Relaxed structures: amorphous Hf50Al37Ta13 oxide

A learned potential made each cell by melting and quenching, and DFT then relaxed it at 0 K.

A cell of the glass, with its volume free (Al13Hf17O66Ta5), relaxed in r2SCAN+rVV10:
101
Lattice="10.488 0 0 0 10.488 0 0 0 10.488" pbc="T T T"
O 6.658 1.938 0.299
O 5.911 5.137 0.52
O 3.401 6.263 0.603
O 6.205 7.575 0.629
O 3.933 0.505 0.773
Hf 7.444 9.186 0.835
Hf 8.555 1.888 1.039
Al 2.946 2.075 1.102
O 8.826 7.697 1.116
Hf 1.561 5.44 1.232
O 0.95 7.52 1.251
Hf 1.737 9.515 1.404
O 7.949 3.722 1.644
O 2.087 3.564 1.694
Hf 4.554 7.505 1.727
O 8.153 0.207 2.04
O 1.943 0.899 2.279
O 10.206 5.45 2.259
O 5.853 9.386 2.367
O 3.26 8.844 2.608
O 0.176 9.516 2.623
O 3.998 2.367 2.672
O 9.882 2.369 2.707
Hf 4.294 0.226 2.799
Hf 9.878 7.742 2.881
Ta 8.985 4.206 3.107
O 2.431 5.563 3.173
Al 2.876 3.779 3.336
O 6.054 1.189 3.368
O 4.838 6.556 3.403
Al 7.182 10.296 3.44
Al 0.784 1.456 3.622
O 7.799 5.726 3.603
O 8.155 8.632 3.59
Al 5.046 2.328 4.292
O 1.627 2.906 4.309
Al 6.289 6.294 4.316
O 0.668 7.25 4.444
O 4.265 3.925 4.526
O 7.837 3.337 4.595
O 3.977 0.896 4.797
Hf 2.777 6.876 4.8
O 1.313 0.216 4.88
O 9.892 4.699 4.884
O 7.579 0.092 5.159
O 6.332 7.838 5.187
O 3.419 8.737 5.278
O 9.967 1.784 5.417
Al 7.881 8.761 5.411
Al 8.198 4.886 5.728
O 9.671 9.104 5.666
O 5.784 2.441 5.94
Hf 0.642 3.609 5.943
O 6.401 5.304 5.883
O 8.61 6.67 6.028
Al 10.459 0.178 6.108
Hf 7.91 1.925 6.079
O 2.308 4.887 6.06
O 4.303 6.379 6.115
Hf 2.913 10.381 6.128
Ta 10.355 7.372 6.323
Hf 4.449 4.35 6.495
O 1.809 7.328 6.62
O 8.716 3.676 7.036
Ta 5.791 7.278 7.06
O 3.412 2.609 7.172
O 7.122 8.834 7.157
O 0.183 5.427 7.345
O 1.246 0.123 7.402
O 9.185 0.547 7.513
Al 5.09 1.767 7.496
Al 1.881 5.926 7.68
O 6.766 1.122 7.772
O 0.736 2.828 7.888
O 10.136 8.26 7.948
O 4.167 0.288 8.047
O 5.483 3.421 8.242
O 6.661 6.284 8.343
O 4.47 7.856 8.259
O 3.368 5.194 8.366
Ta 7.703 10.085 8.508
Hf 9.726 4.163 8.867
Hf 2.572 3.293 8.967
Hf 0.301 0.885 9.067
O 1.63 6.996 9.167
O 7.75 4.202 9.52
Al 3.349 7.168 9.513
O 8.121 8.312 9.468
Al 4.39 10.099 9.725
O 9.489 5.959 9.798
O 6.174 9.942 9.771
O 1.171 4.479 9.868
Hf 10.304 7.814 9.875
O 1.913 1.658 10.028
O 9.755 2.442 10
O 8.732 0.162 10.089
Ta 5.969 3.519 10.101
Hf 7.466 6.234 10.158
O 0.69 9.711 10.161
O 4.025 3.044 10.382
O 3.502 8.711 10.432

A cell of the glass, with its volume free (Al12Hf18O64Ta4), relaxed in r2SCAN+rVV10:
98
Lattice="10.6068 0 0 0 10.6068 0 0 0 10.6068" pbc="T T T"
O 5.027 3.912 0.029
O 9.59 2.77 0.197
O 7.385 4.295 0.206
O 2.431 6.895 0.321
O 5.736 7.338 0.363
Hf 3.185 3.392 0.619
O 3.877 1.435 0.733
Hf 2.077 0.387 0.934
O 10.438 8.351 0.897
Hf 5.791 0.702 1.167
O 10.326 4.84 1.292
Hf 0.772 6.581 1.349
O 10.415 0.633 1.489
O 1.719 2.397 1.566
Hf 6.138 4.519 1.774
O 4.985 9.309 1.783
Hf 9.114 9.548 1.915
Al 6.127 7.911 2.046
O 7.546 0.293 2.139
O 7.838 8.103 2.092
Hf 10.433 2.822 2.184
O 6.265 2.598 2.363
O 4.087 4.027 2.427
O 1.91 5.425 2.634
O 5.464 6.359 2.733
O 2.173 10.111 2.728
O 8.721 2.484 3.243
O 5.089 0.716 3.277
O 7.509 5.104 3.3
O 0.019 6.957 3.325
Al 7.373 1.405 3.548
Hf 3.579 5.851 3.614
O 3.27 7.774 3.633
O 0.64 1.729 3.844
O 10.508 4.081 3.765
O 10.021 9.442 3.751
Hf 4.1 9.538 3.84
Hf 4.749 2.592 3.945
O 5.941 8.466 4.127
Al 0.73 5.542 4.151
Ta 0.921 0.041 4.278
Hf 8.67 4.061 4.631
O 5.059 4.514 4.575
Hf 6.492 6.416 4.668
Al 9.806 7.795 4.675
O 6.677 2.544 4.942
O 2.767 0.052 5.003
O 7.647 0.278 4.991
O 8.059 7.854 5.118
O 2.215 5.591 5.153
O 9.896 5.706 5.431
O 4.304 2.21 5.83
O 4.728 6.495 5.841
O 4.993 9.965 5.797
O 7.252 5.062 5.939
Ta 6.787 9.309 5.895
O 0.401 7.921 5.994
O 0.339 0.002 6.074
O 8.947 2.661 6.095
Al 7.519 1.606 6.381
Hf 5.567 4.027 6.585
Al 3.192 5.99 6.574
Ta 3.459 0.561 6.881
Al 0.883 9.269 7.026
O 0.78 4.051 7.166
O 3.645 4.417 7.253
Hf 10.571 6.129 7.298
O 7.232 0.113 7.394
O 6.576 8.149 7.389
O 2.6 9.501 7.427
O 2.237 1.804 7.476
Al 9.93 3.106 7.461
O 6.596 2.656 7.705
O 2.007 6.613 7.711
O 9.16 7.385 7.779
Al 2.269 3.494 7.91
O 4.66 0.735 8.248
O 9.249 4.523 8.283
O 9.576 1.655 8.354
O 6.032 5.013 8.446
O 0.542 8.859 8.71
Al 6.266 0.536 8.842
Hf 6.247 6.911 8.973
O 4.364 7.798 9.006
Hf 2.364 7.951 9.252
Al 6.364 3.472 9.493
O 2.216 3.765 9.615
Hf 9.461 8.095 9.592
O 1.07 0.737 9.83
O 0.045 6.381 9.799
O 8.034 6.683 9.999
Ta 9.884 1.028 10.068
O 6.617 1.759 10.112
Hf 9.203 4.898 10.225
O 5.914 9.978 10.152
O 8.832 10.003 10.265
O 3.02 9.493 10.514
Al 4.67 8.769 10.596

A cell of the glass, with its volume free (Al14Hf18O67Ta4), relaxed in r2SCAN+rVV10:
103
Lattice="10.6053 0 0 0 10.6053 0 0 0 10.6053" pbc="T T T"
Hf 3.786 5.075 0.026
Al 3.511 8.339 0.177
O 4.329 1.524 0.467
Ta 9.511 8.309 0.622
O 6.979 0.631 0.839
Hf 8.772 1.698 0.775
O 9.919 10.492 0.834
O 7.991 4.917 0.922
O 7.76 8.533 1.264
O 1.653 1.025 1.373
O 2.927 3.845 1.399
O 5.357 5.925 1.409
O 2.874 6.836 1.355
Al 3.095 2.072 1.532
Al 9.926 4.838 1.67
O 9.903 6.719 1.701
O 3.833 9.335 1.707
Hf 6.06 9.551 1.674
O 0.625 8.81 1.78
O 9.784 2.91 1.99
Ta 6.704 4.949 2.32
Al 0.611 10.518 2.305
O 6.033 3.266 2.561
O 0.986 5.093 2.69
Al 4.139 6.808 2.664
Hf 1.183 7.127 2.753
O 5.307 0.27 3.056
Al 2.55 4.237 3.146
O 5.396 7.986 3.119
O 3.092 2.415 3.33
O 8.852 4.674 3.259
O 4.044 5.243 3.477
O 10.028 0.113 3.602
O 7.925 1.829 3.634
O 2.886 7.715 3.733
O 1.863 10.378 3.657
Al 9.33 2.972 3.796
O 7.423 9.235 3.804
Hf 3.826 9.56 3.785
O 6.858 5.81 4.007
Hf 5.638 1.931 4.131
O 0.276 8.07 4.427
O 0.347 2.633 4.604
Hf 8.195 0.119 4.668
Al 0.421 9.781 4.795
Al 8.51 5.347 4.884
Hf 6.433 7.741 4.915
Hf 2.155 1.51 4.967
O 2.387 4.478 5
O 4.036 0.849 5.182
Al 4.128 4.995 5.287
O 5.198 3.5 5.362
O 10.309 5.671 5.368
O 5.051 9.165 5.385
O 6.57 0.923 5.647
O 8.703 3.679 5.593
O 8.258 6.997 5.606
O 4.998 6.53 5.696
Al 9.979 7.361 5.754
O 9.579 9.858 5.913
O 1.497 10.374 6.04
Hf 0.729 4.115 6.096
O 2.249 2.522 6.674
O 2.558 7.57 7.027
Hf 5.308 10.451 6.991
Al 5.305 3.517 7.148
O 7.387 9.207 7.055
O 4.104 4.784 7.2
Al 8.605 3.195 7.352
O 10.384 7.826 7.378
O 8.487 1.346 7.523
O 10.45 2.928 7.575
Hf 4.257 6.771 7.675
Hf 1.855 9.204 7.731
O 3.365 10.576 7.68
O 6.898 3.657 7.76
Ta 8.933 10.196 7.771
O 0.899 5.129 7.91
O 5.103 8.579 7.869
Al 3.071 1.683 7.952
O 4.781 2.053 7.98
O 8.909 4.807 8.316
O 0.19 10.313 8.387
O 6.178 6.425 8.674
O 6.212 0.083 8.844
Hf 10.176 6.399 8.811
Hf 6.721 8.396 9.109
Ta 0.775 3.527 9.226
O 1.967 1.797 9.273
O 2.556 4.123 9.439
Hf 7.273 4.926 9.51
O 8.562 9.42 9.486
O 3.594 6.852 9.623
O 8.415 6.939 9.807
O 2.374 9.422 9.81
Hf 5.884 1.768 9.94
O 5.412 4.026 10.02
O 0.279 7.845 9.963
O 10.299 2.034 10.078
O 7.691 2.758 10.11
Hf 0.987 0.324 10.161
O 0.001 4.764 10.491
O 5.373 8.624 10.576

A cell of the glass, with its volume free (Al13Hf17O66Ta5), relaxed in r2SCAN+rVV10:
101
Lattice="10.619 0 0 0 10.619 0 0 0 10.619" pbc="T T T"
O 6.399 4.348 0.148
Hf 2.327 4.079 0.151
Hf 8.919 0.219 0.339
O 8.858 2.258 0.327
O 4.005 5.571 0.304
O 2.331 1.72 0.423
O 0.333 3.904 0.388
Al 10.449 8.174 0.648
Hf 7.825 5.874 0.695
O 6.473 7.555 0.834
O 9.824 6.541 0.88
Al 5.378 0.022 1.092
O 4.903 1.668 1.141
O 8.891 8.918 1.244
Al 10.456 5.056 1.621
O 1.757 5.604 1.582
Hf 5.597 3.404 1.721
O 8.714 4.398 1.748
O 3.766 7.612 1.691
O 1.158 8.238 1.841
O 3.421 3.575 1.934
O 3.565 10.357 1.975
Al 8.745 2.637 2.088
Al 3.62 5.789 2.098
O 9.086 0.737 2.347
Ta 3.023 1.563 2.322
Al 2.757 8.895 2.337
Hf 7.379 8.545 2.469
O 6.326 10.284 2.512
O 5.32 5.246 2.595
O 7.821 6.551 2.739
O 7.052 2.496 2.778
O 1.431 1.155 3.165
O 10.002 2.722 3.34
O 0.003 5.303 3.381
Hf 1.244 6.862 3.404
Al 6.39 6.161 3.643
O 4.322 1.599 3.745
Al 10.269 0.965 3.769
O 3.071 5.995 3.831
O 5.893 7.835 3.846
O 2.371 8.591 4.032
Hf 6.999 0.836 4.154
O 8.102 9.453 4.195
O 10.306 7.696 4.374
Al 10.108 4.037 4.458
O 0.171 10.173 4.842
O 8.788 1.173 5.081
O 6.074 5.404 5.143
O 3.712 3.528 5.255
O 8.672 4.287 5.34
Al 1.772 9.579 5.332
O 5.688 10.423 5.321
O 0.936 3.652 5.361
Al 5.845 8.654 5.394
Hf 4.045 5.369 5.543
Ta 9.296 8.723 5.546
O 6.313 2.302 5.634
Hf 4.331 1.664 5.766
O 3.07 10.582 5.979
O 4.47 7.885 6.264
O 7.374 8.221 6.298
Hf 7.104 4.092 6.434
O 2.233 5.634 6.477
O 9.909 7.283 6.814
O 1.679 8.624 6.954
Hf 8.778 1.275 7.148
Ta 1.439 3.725 7.113
O 9.661 9.909 7.063
O 2.865 2.352 7.282
O 5.139 4.493 7.291
O 10.492 2.602 7.355
O 7.623 5.897 7.447
Hf 3.734 9.313 7.562
O 7.222 0.459 7.832
Al 6.789 7.555 7.939
O 8.109 3.086 7.963
O 0.262 5.098 8.14
Hf 1.759 6.734 8.09
O 4.539 0.664 8.224
Ta 9.235 6.349 8.334
O 5.687 8.928 8.284
Hf 0.337 9.687 8.595
O 2.143 10.495 8.717
O 2.744 5.076 8.897
O 9.752 0.861 9.047
O 3.201 7.837 8.954
Al 6.061 10.52 8.978
O 1.437 2.877 9.124
O 5.752 6.578 9.09
O 8.213 7.722 9.13
Ta 2.953 1.589 9.152
Hf 4.948 4.76 9.225
O 0.284 7.645 9.275
Hf 9.823 3.152 9.373
O 8.822 4.977 9.688
O 4.096 3.011 9.771
O 4.668 9.728 10.396
O 6.928 0.11 10.546
Hf 4.693 7.72 10.467
O 0.082 9.806 10.557
